Relaxed structures from a DFT study of a free-standing (010) film of 3 cation layers cut from brookite (Pbca) TiO2; indexed on a 9.2 × 5.4 × 5.1 Å cell, bare

They can include metastable forms, forms that only their symmetry keeps from distorting, and reference structures, such as a clean host or a free molecule. Many lattices were held, and may come from another functional. Learned potentials proposed many of the starting structures, and made any amorphous part.

A film (24 O and 12 Ti atoms), relaxed in r2SCAN+rVV10:
36
Lattice="5.1229 0 0 0 9.1668 0 0 0 21.4" pbc="T T F"
O 3.13 0.073 7.021
O 4.552 4.656 7.021
O 0.4 2.095 7.219
O 2.16 6.678 7.219
Ti 1.928 1.211 7.756
Ti 0.632 5.794 7.755
Ti 4.664 3.284 8.273
Ti 3.018 7.867 8.273
O 2.945 2.47 8.592
O 4.738 7.054 8.592
O 1.034 4.462 8.867
O 1.525 9.045 8.867
O 3.532 4.525 9.877
O 4.151 9.108 9.878
O 0.36 2.391 9.971
O 2.201 6.974 9.971
Ti 1.99 3.393 10.29
Ti 0.57 7.977 10.29
Ti 4.551 1.192 11.11
Ti 3.132 5.775 11.109
O 2.921 2.194 11.428
O 4.762 6.777 11.428
O 0.97 0.061 11.522
O 1.59 4.644 11.522
O 3.597 0.124 12.532
O 4.087 4.707 12.532
O 0.383 2.115 12.808
O 2.177 6.699 12.808
Ti 2.103 1.302 13.127
Ti 0.457 5.885 13.127
Ti 4.49 3.375 13.645
Ti 3.193 7.958 13.644
O 2.962 2.491 14.181
O 4.722 7.074 14.181
O 0.569 4.513 14.379
O 1.991 9.096 14.379
